Relaxed structures from a DFT study of Au on Rh's site at the 1/2⟨110⟩ 60° dislocation in Rh (Fm-3m)

They can include metastable forms and reference structures, such as a clean host or a free molecule. Learned potentials proposed many of the starting structures, and made any amorphous part.

The defect in the dipole's cell (AuRh629), relaxed in PBEsol with the first 420 atoms held:
630
Lattice="40.6923 0 -0.6684 1.2043 26.2167 0.6924 0 0 8.0214" pbc="T T T"
Rh 19.523 1.009 -0.283
Rh 39.639 9.877 -0.299
Rh 21.156 3.115 -0.21
Rh 22.783 5.244 -0.15
Rh 38.204 7.618 -0.202
Rh 35.098 9.699 -0.171
Rh 27.461 5.187 -0.125
Rh 32.133 5.243 -0.098
Rh 36.815 5.379 -0.078
Rh 24.398 7.395 -0.107
Rh 29.011 7.377 -0.102
Rh 19.806 7.525 -0.113
Rh 33.62 7.463 -0.122
Rh 25.966 9.565 -0.075
Rh 30.534 9.587 -0.102
Rh 21.406 9.667 -0.066
Rh 40.088 3.338 0.003
Rh 22.964 11.813 -0.026
Rh 24.514 13.964 0.006
Rh 2.021 7.829 0.24
Rh 22.22 22.829 0.285
Rh 0.868 5.543 0.703
Rh 2.701 1.299 0.774
Rh 7.524 1.367 0.937
Rh 4.237 3.482 0.891
Rh 17.13 1.117 1.041
Rh 12.33 1.321 1.006
Rh 9.119 3.534 1.036
Rh 40.47 7.722 1.049
Rh 21.91 0.917 1.071
Rh 23.523 3.05 1.142
Rh 18.78 3.206 1.115
Rh 13.991 3.427 1.091
Rh 5.761 5.64 1.101
Rh 37.373 9.78 1.11
Rh 25.124 5.201 1.198
Rh 29.797 5.202 1.227
Rh 20.435 5.313 1.179
Rh 34.471 5.305 1.249
Rh 15.682 5.508 1.171
Rh 10.679 5.668 1.161
Rh 22.096 7.448 1.227
Rh 26.704 7.371 1.234
Rh 31.317 7.41 1.23
Rh 35.918 7.533 1.186
Rh 17.535 7.624 1.223
Rh 13.092 7.872 1.235
Rh 32.817 9.634 1.207
Rh 39.172 5.462 1.281
Rh 8.712 7.89 1.279
Rh 23.683 9.601 1.267
Rh 28.251 9.561 1.252
Rh 19.139 9.757 1.275
Rh 14.644 9.988 1.295
Rh 10.167 10.113 1.344
Rh 25.233 11.763 1.299
Rh 20.701 11.896 1.32
Rh 16.198 12.118 1.341
Rh 4.257 7.856 1.431
Rh 5.706 10.07 1.444
Rh 7.198 12.293 1.428
Rh 11.697 12.292 1.371
Rh 22.263 14.033 1.359
Rh 17.765 14.255 1.383
Rh 13.247 14.443 1.402
Rh 8.709 14.504 1.432
Rh 19.325 16.389 1.43
Rh 14.805 16.59 1.442
Rh 2.382 25.305 1.436
Rh 2.685 12.212 1.54
Rh 4.172 14.444 1.496
Rh 5.676 16.668 1.478
Rh 10.244 16.691 1.451
Rh 20.916 18.511 1.486
Rh 16.405 18.732 1.489
Rh 7.199 18.879 1.478
Rh 11.812 18.861 1.483
Rh 18.137 20.854 1.539
Rh 4.077 21.012 1.474
Rh 13.427 21.012 1.526
Rh 8.749 21.069 1.501
Rh 5.6 23.218 1.488
Rh 7.151 25.407 1.544
Rh 1.209 9.975 1.613
Rh 19.818 22.943 1.608
Rh 15.054 23.141 1.586
Rh 10.326 23.24 1.551
Rh 11.919 25.398 1.622
Rh 21.478 25.03 1.687
Rh 16.687 25.248 1.658
Rh 0.304 1.219 2.051
Rh 1.797 3.434 2.077
Rh 5.11 1.342 2.204
Rh 9.931 1.367 2.315
Rh 6.673 3.512 2.323
Rh 3.327 5.594 2.303
Rh 41.111 12.137 2.288
Rh 19.523 1.009 2.391
Rh 14.732 1.227 2.363
Rh 16.392 3.313 2.441
Rh 11.568 3.517 2.406
Rh 39.639 9.877 2.374
Rh 21.156 3.115 2.464
Rh 22.783 5.244 2.524
Rh 27.461 5.187 2.549
Rh 18.073 5.403 2.511
Rh 13.223 5.612 2.504
Rh 8.193 5.663 2.482
Rh 38.204 7.618 2.472
Rh 35.098 9.699 2.502
Rh 32.133 5.243 2.576
Rh 36.815 5.379 2.596
Rh 24.398 7.395 2.567
Rh 29.011 7.377 2.572
Rh 19.806 7.525 2.561
Rh 33.62 7.463 2.552
Rh 15.296 7.746 2.563
Rh 10.905 7.923 2.589
Rh 25.966 9.565 2.599
Rh 30.534 9.587 2.572
Rh 21.406 9.667 2.608
Rh 16.886 9.868 2.619
Rh 22.964 11.813 2.648
Rh 40.088 3.338 2.677
Rh 6.492 7.859 2.666
Rh 7.936 10.096 2.723
Rh 12.404 10.082 2.652
Rh 18.446 12.002 2.666
Rh 13.949 12.223 2.691
Rh 9.446 12.31 2.731
Rh 24.514 13.964 2.68
Rh 20.013 14.139 2.709
Rh 15.511 14.36 2.73
Rh 4.946 12.263 2.812
Rh 6.442 14.485 2.795
Rh 10.978 14.492 2.751
Rh 21.568 16.268 2.755
Rh 17.072 16.499 2.775
Rh 3.393 16.621 2.843
Rh 7.96 16.694 2.798
Rh 12.528 16.655 2.783
Rh 18.676 18.633 2.826
Rh 4.893 18.845 2.82
Rh 14.114 18.809 2.823
Rh 9.506 18.885 2.816
Rh 6.413 21.054 2.822
Rh 3.238 23.165 2.794
Rh 4.764 25.371 2.82
Rh 2.021 7.829 2.913
Rh 3.464 10.04 2.855
Rh 1.901 14.385 2.884
Rh 20.527 20.749 2.879
Rh 15.775 20.943 2.871
Rh 11.086 21.055 2.852
Rh 17.43 23.051 2.935
Rh 7.963 23.243 2.859
Rh 12.687 23.206 2.908
Rh 9.538 25.418 2.928
Rh 22.22 22.829 2.959
Rh 19.08 25.14 3.009
Rh 14.3 25.339 2.979
Rh 2.701 1.299 3.447
Rh 0.868 5.543 3.376
Rh 7.524 1.367 3.611
Rh 4.237 3.482 3.565
Rh 21.91 0.917 3.744
Rh 17.13 1.117 3.714
Rh 12.33 1.321 3.679
Rh 9.119 3.534 3.71
Rh 40.47 7.722 3.722
Rh 23.523 3.05 3.816
Rh 18.78 3.206 3.788
Rh 13.991 3.427 3.765
Rh 15.682 5.508 3.845
Rh 5.761 5.64 3.775
Rh 10.679 5.668 3.835
Rh 37.373 9.78 3.784
Rh 25.124 5.201 3.871
Rh 29.797 5.202 3.901
Rh 20.435 5.313 3.852
Rh 34.471 5.305 3.923
Rh 22.096 7.448 3.901
Rh 26.704 7.371 3.908
Rh 31.317 7.41 3.904
Rh 35.918 7.533 3.86
Rh 17.535 7.624 3.897
Rh 13.092 7.872 3.909
Rh 23.683 9.601 3.941
Rh 28.251 9.561 3.926
Rh 32.817 9.634 3.881
Rh 19.139 9.757 3.949
Rh 39.172 5.462 3.955
Rh 8.712 7.89 3.953
Rh 14.644 9.988 3.969
Rh 10.167 10.113 4.018
Rh 25.233 11.763 3.972
Rh 20.7 11.896 3.994
Rh 16.198 12.118 4.015
Rh 11.697 12.292 4.044
Rh 22.263 14.033 4.033
Rh 4.257 7.856 4.105
Rh 5.706 10.07 4.117
Rh 7.198 12.293 4.102
Rh 17.765 14.255 4.057
Rh 13.247 14.443 4.076
Rh 8.709 14.504 4.106
Rh 19.325 16.389 4.104
Rh 14.805 16.59 4.116
Rh 10.244 16.691 4.125
Rh 4.077 21.012 4.148
Rh 2.382 25.305 4.11
Rh 2.685 12.212 4.213
Rh 4.172 14.444 4.17
Rh 5.676 16.668 4.152
Rh 20.916 18.511 4.16
Rh 16.405 18.732 4.162
Rh 7.199 18.879 4.152
Rh 11.812 18.861 4.156
Rh 18.137 20.854 4.213
Rh 13.427 21.012 4.2
Rh 8.749 21.069 4.175
Rh 5.6 23.218 4.161
Rh 10.326 23.24 4.225
Rh 7.151 25.407 4.217
Rh 1.209 9.975 4.286
Rh 19.818 22.943 4.282
Rh 15.054 23.141 4.26
Rh 16.687 25.248 4.332
Rh 11.919 25.398 4.295
Rh 21.478 25.03 4.36
Rh 0.304 1.219 4.725
Rh 1.797 3.434 4.751
Rh 5.11 1.342 4.877
Rh 14.732 1.227 5.036
Rh 9.931 1.367 4.989
Rh 6.672 3.512 4.996
Rh 3.327 5.594 4.977
Rh 39.639 9.877 5.048
Rh 41.111 12.137 4.962
Rh 19.523 1.009 5.065
Rh 21.156 3.115 5.138
Rh 16.392 3.313 5.115
Rh 11.568 3.517 5.079
Rh 38.204 7.618 5.146
Rh 22.783 5.244 5.198
Rh 27.461 5.187 5.223
Rh 32.133 5.243 5.25
Rh 18.073 5.403 5.184
Rh 13.223 5.612 5.177
Rh 8.193 5.663 5.156
Rh 24.398 7.395 5.241
Rh 29.011 7.377 5.246
Rh 19.806 7.525 5.234
Rh 33.62 7.463 5.226
Rh 15.296 7.746 5.237
Rh 30.534 9.587 5.246
Rh 35.098 9.699 5.176
Rh 40.088 3.338 5.35
Rh 36.815 5.379 5.27
Rh 6.492 7.859 5.34
Rh 10.905 7.923 5.263
Rh 25.966 9.565 5.272
Rh 21.406 9.667 5.282
Rh 16.886 9.868 5.293
Rh 12.404 10.082 5.325
Rh 22.964 11.813 5.321
Rh 18.446 12.002 5.34
Rh 7.936 10.096 5.397
Rh 13.949 12.223 5.365
Rh 9.446 12.31 5.404
Rh 24.514 13.964 5.353
Rh 20.013 14.139 5.382
Rh 15.511 14.36 5.403
Rh 10.978 14.492 5.425
Rh 21.568 16.268 5.429
Rh 17.072 16.499 5.448
Rh 3.464 10.04 5.529
Rh 4.946 12.263 5.486
Rh 6.442 14.485 5.469
Rh 3.393 16.621 5.517
Rh 7.96 16.694 5.472
Rh 12.528 16.655 5.456
Rh 18.676 18.633 5.5
Rh 4.893 18.845 5.494
Rh 14.114 18.809 5.497
Rh 9.506 18.885 5.49
Rh 15.775 20.943 5.544
Rh 6.413 21.054 5.496
Rh 11.086 21.055 5.526
Rh 3.238 23.165 5.468
Rh 7.963 23.243 5.533
Rh 4.764 25.371 5.494
Rh 2.021 7.829 5.587
Rh 1.901 14.385 5.557
Rh 20.527 20.749 5.552
Rh 22.22 22.829 5.633
Rh 17.43 23.051 5.608
Rh 12.687 23.206 5.582
Rh 9.538 25.418 5.602
Rh 19.08 25.14 5.682
Rh 14.3 25.339 5.653
Rh 0.868 5.543 6.05
Rh 2.701 1.299 6.121
Rh 4.237 3.482 6.239
Rh 7.524 1.367 6.284
Rh 21.91 0.917 6.418
Rh 17.13 1.117 6.388
Rh 12.33 1.321 6.353
Rh 13.991 3.427 6.438
Rh 9.119 3.534 6.383
Rh 5.761 5.64 6.449
Rh 40.47 7.722 6.396
Rh 23.523 3.05 6.489
Rh 18.78 3.206 6.462
Rh 25.124 5.201 6.545
Rh 20.435 5.313 6.526
Rh 15.682 5.508 6.518
Rh 10.679 5.668 6.509
Rh 35.918 7.533 6.533
Rh 37.373 9.78 6.457
Rh 29.797 5.202 6.575
Rh 34.471 5.305 6.596
Rh 39.172 5.462 6.629
Rh 22.096 7.448 6.574
Rh 26.704 7.371 6.581
Rh 31.317 7.41 6.577
Rh 17.535 7.624 6.571
Rh 8.712 7.89 6.627
Rh 13.092 7.872 6.583
Rh 23.683 9.601 6.614
Rh 28.251 9.561 6.599
Rh 32.817 9.634 6.554
Rh 19.139 9.757 6.622
Rh 14.644 9.988 6.643
Rh 25.233 11.763 6.646
Rh 10.167 10.113 6.691
Rh 20.701 11.896 6.667
Rh 16.198 12.118 6.689
Rh 11.697 12.292 6.718
Rh 22.263 14.033 6.706
Rh 17.765 14.255 6.731
Rh 4.257 7.856 6.778
Rh 5.706 10.071 6.791
Rh 7.198 12.293 6.775
Rh 4.172 14.444 6.843
Rh 13.247 14.443 6.75
Rh 8.709 14.504 6.78
Rh 19.325 16.389 6.778
Rh 14.805 16.59 6.79
Rh 5.676 16.668 6.826
Rh 10.244 16.691 6.799
Rh 20.916 18.511 6.834
Rh 16.405 18.732 6.836
Rh 7.199 18.879 6.826
Rh 11.812 18.861 6.83
Rh 4.077 21.012 6.821
Rh 8.749 21.069 6.848
Rh 5.6 23.218 6.835
Rh 2.382 25.305 6.784
Rh 2.685 12.212 6.887
Rh 18.137 20.854 6.886
Rh 13.427 21.012 6.874
Rh 15.054 23.141 6.934
Rh 10.326 23.24 6.898
Rh 7.151 25.407 6.891
Rh 1.209 9.975 6.96
Rh 19.818 22.943 6.956
Rh 21.478 25.03 7.035
Rh 16.687 25.248 7.006
Rh 11.919 25.398 6.969
Rh 0.304 1.219 7.398
Rh 1.797 3.434 7.424
Rh 5.11 1.342 7.551
Rh 41.111 12.137 7.635
Rh 14.732 1.227 7.71
Rh 9.931 1.367 7.662
Rh 6.672 3.512 7.67
Rh 3.327 5.594 7.651
Rh 16.392 3.313 7.788
Rh 11.568 3.517 7.753
Rh 8.193 5.663 7.829
Rh 18.073 5.403 7.858
Rh 13.223 5.612 7.851
Rh 15.296 7.746 7.911
Rh 10.905 7.924 7.936
Rh 6.492 7.859 8.014
Rh 16.886 9.868 7.967
Rh 12.404 10.082 7.999
Rh 18.446 12.002 8.014
Rh 13.949 12.223 8.038
Rh 7.936 10.096 8.07
Rh 9.446 12.31 8.078
Rh 20.013 14.139 8.057
Rh 15.511 14.36 8.078
Rh 6.442 14.485 8.143
Rh 10.978 14.492 8.1
Rh 21.568 16.268 8.102
Rh 17.072 16.499 8.123
Rh 7.96 16.694 8.146
Rh 12.528 16.655 8.131
Rh 3.238 23.165 8.142
Rh 3.464 10.04 8.202
Rh 4.946 12.263 8.16
Rh 1.901 14.385 8.232
Rh 3.393 16.621 8.191
Rh 18.676 18.633 8.174
Rh 4.893 18.845 8.168
Rh 14.114 18.809 8.171
Rh 9.506 18.885 8.164
Rh 20.527 20.749 8.227
Rh 15.775 20.943 8.219
Rh 6.413 21.054 8.171
Rh 11.086 21.055 8.2
Rh 7.963 23.243 8.207
Rh 4.764 25.371 8.168
Rh 17.43 23.051 8.283
Rh 12.687 23.206 8.256
Rh 14.3 25.339 8.327
Rh 9.538 25.418 8.276
Rh 19.08 25.14 8.357
Rh 24.289 0.86 -0.246
Rh 29.057 0.851 -0.162
Rh 25.884 3.017 -0.175
Rh 36.58 11.948 -0.237
Rh 33.527 14.038 -0.169
Rh 33.83 0.952 -0.052
Rh 30.61 3.037 -0.108
Rh 35.338 3.164 -0.054
Rh 27.501 11.748 -0.057
Rh 32.039 11.808 -0.122
Rh 29.012 13.959 -0.055
Rh 38.602 1.127 0.009
Rh 26.042 16.14 0.03
Rh 23.119 18.384 0.14
Rh 27.494 18.362 0.094
Rh 25.519 20.587 0.213
Rh 30.395 20.61 0.264
Rh 27.082 22.722 0.339
Rh 23.878 24.935 0.371
Rh 28.679 24.892 0.438
Rh 31.95 22.797 0.516
Rh 33.512 24.955 0.619
Rh 36.832 22.924 0.722
Rh 38.311 25.137 0.708
Rh 35.411 20.702 0.752
Rh 40.097 20.877 0.795
Rh 41.57 23.093 0.768
Rh 40.324 14.306 0.94
Rh 38.698 18.637 0.905
Rh 38.846 12.043 1.029
Rh 37.264 16.379 1
Rh 26.67 0.841 1.122
Rh 35.794 14.117 1.089
Rh 34.179 18.432 1.106
Rh 31.449 0.884 1.239
Rh 28.246 3.015 1.192
Rh 34.311 11.869 1.163
Rh 31.265 13.984 1.234
Rh 32.747 16.199 1.191
Rh 36.213 1.036 1.317
Rh 32.972 3.091 1.259
Rh 37.709 3.248 1.307
Rh 29.768 11.769 1.253
Rh 26.764 13.943 1.318
Rh 28.271 16.154 1.323
Rh 23.806 16.172 1.397
Rh 29.712 18.388 1.377
Rh 1.112 16.556 1.547
Rh 25.304 18.33 1.459
Rh 2.591 18.791 1.498
Rh 22.982 20.643 1.546
Rh 28.01 20.592 1.566
Rh 24.638 22.738 1.645
Rh 29.526 22.745 1.726
Rh 26.275 24.891 1.734
Rh 32.927 20.669 1.819
Rh 31.096 24.914 1.852
Rh 34.43 22.825 2.001
Rh 35.913 25.04 2.011
Rh 37.751 20.795 2.124
Rh 39.202 23.013 2.084
Rh 40.695 25.224 2.074
Rh 40.986 18.722 2.194
Rh 38.059 14.21 2.347
Rh 39.53 16.474 2.268
Rh 36.427 18.54 2.316
Rh 24.289 0.86 2.428
Rh 36.58 11.947 2.436
Rh 35.002 16.281 2.424
Rh 29.061 0.845 2.51
Rh 25.885 3.017 2.499
Rh 33.527 14.038 2.506
Rh 33.83 0.95 2.621
Rh 30.609 3.037 2.566
Rh 35.337 3.164 2.62
Rh 27.501 11.75 2.617
Rh 32.039 11.808 2.552
Rh 29.012 13.959 2.62
Rh 30.503 16.177 2.6
Rh 31.951 18.388 2.592
Rh 38.601 1.126 2.683
Rh 26.042 16.14 2.704
Rh 23.119 18.384 2.813
Rh 27.496 18.36 2.765
Rh 1.744 20.95 2.805
Rh 25.541 20.587 2.886
Rh 30.454 20.612 2.934
Rh 27.085 22.728 3.013
Rh 23.878 24.935 3.044
Rh 28.679 24.895 3.111
Rh 31.971 22.776 3.172
Rh 33.514 24.955 3.294
Rh 35.363 20.707 3.405
Rh 36.821 22.921 3.394
Rh 41.57 23.092 3.442
Rh 38.306 25.134 3.382
Rh 40.091 20.876 3.468
Rh 40.324 14.306 3.614
Rh 38.699 18.636 3.577
Rh 38.846 12.043 3.703
Rh 37.265 16.377 3.671
Rh 26.671 0.841 3.795
Rh 34.311 11.868 3.837
Rh 35.793 14.119 3.761
Rh 34.182 18.424 3.787
Rh 31.449 0.885 3.913
Rh 28.246 3.014 3.866
Rh 32.972 3.09 3.933
Rh 29.769 11.769 3.927
Rh 31.265 13.987 3.907
Rh 32.744 16.209 3.86
Rh 36.211 1.034 3.99
Rh 37.709 3.247 3.981
Rh 26.764 13.943 3.992
Rh 28.272 16.156 3.996
Rh 29.716 18.393 4.045
Rh 23.806 16.173 4.071
Rh 25.303 18.331 4.132
Rh 1.112 16.556 4.22
Rh 2.59 18.791 4.172
Rh 22.983 20.643 4.218
Rh 28.005 20.593 4.235
Rh 24.639 22.739 4.317
Rh 32.873 20.657 4.425
Rh 29.524 22.75 4.393
Rh 26.276 24.891 4.408
Rh 31.093 24.921 4.524
Rh 34.414 22.809 4.686
Rh 35.906 25.034 4.684
Rh 40.695 25.223 4.747
Rh 37.748 20.794 4.794
Rh 39.203 23.012 4.756
Rh 39.53 16.474 4.942
Rh 40.986 18.722 4.868
Rh 38.059 14.212 5.021
Rh 36.433 18.533 4.985
Rh 24.289 0.86 5.102
Rh 36.58 11.949 5.11
Rh 35.005 16.273 5.096
Rh 29.057 0.852 5.184
Rh 25.884 3.017 5.173
Rh 30.61 3.037 5.239
Rh 32.039 11.809 5.225
Rh 33.527 14.037 5.178
Rh 33.829 0.951 5.294
Rh 35.338 3.163 5.294
Rh 27.501 11.75 5.29
Rh 29.012 13.959 5.293
Rh 30.502 16.177 5.274
Rh 31.943 18.389 5.276
Rh 38.602 1.126 5.357
Rh 26.043 16.14 5.377
Rh 27.496 18.362 5.437
Rh 23.119 18.384 5.487
Rh 1.743 20.95 5.479
Rh 25.523 20.587 5.562
Rh 30.395 20.61 5.6
Rh 27.083 22.724 5.686
Rh 23.878 24.935 5.718
Rh 31.931 22.804 5.821
Rh 28.679 24.893 5.786
Rh 33.509 24.95 5.969
Rh 35.424 20.699 6.076
Rh 40.098 20.876 6.14
Rh 36.832 22.925 6.066
Rh 41.571 23.093 6.115
Rh 38.311 25.136 6.054
Rh 40.324 14.306 6.288
Rh 37.264 16.378 6.348
Rh 38.7 18.638 6.252
Rh 38.846 12.043 6.377
Rh 35.794 14.116 6.435
Rh 34.203 18.389 6.438
Rh 26.671 0.839 6.469
Rh 28.247 3.013 6.54
Rh 34.311 11.868 6.511
Rh 32.745 16.206 6.533
Rh 31.446 0.883 6.586
Rh 32.972 3.09 6.607
Rh 29.768 11.768 6.6
Rh 31.265 13.984 6.58
Rh 36.211 1.034 6.664
Rh 37.711 3.249 6.655
Rh 26.764 13.943 6.666
Rh 23.806 16.173 6.745
Rh 28.27 16.155 6.67
Rh 29.71 18.391 6.724
Rh 25.305 18.33 6.806
Rh 2.591 18.791 6.846
Rh 1.112 16.556 6.894
Rh 22.985 20.644 6.893
Rh 28.001 20.592 6.911
Rh 24.64 22.74 6.992
Au 32.917 20.656 7.141
Rh 29.528 22.747 7.071
Rh 26.275 24.89 7.082
Rh 31.098 24.915 7.201
Rh 34.467 22.852 7.354
Rh 39.204 23.012 7.431
Rh 35.918 25.043 7.359
Rh 40.695 25.224 7.421
Rh 40.986 18.721 7.543
Rh 37.756 20.795 7.471
Rh 39.53 16.474 7.616
Rh 38.059 14.212 7.695
Rh 36.429 18.542 7.663
Rh 35.003 16.275 7.776
Rh 30.5 16.167 7.947
Rh 31.933 18.34 7.954
Rh 1.743 20.95 8.153
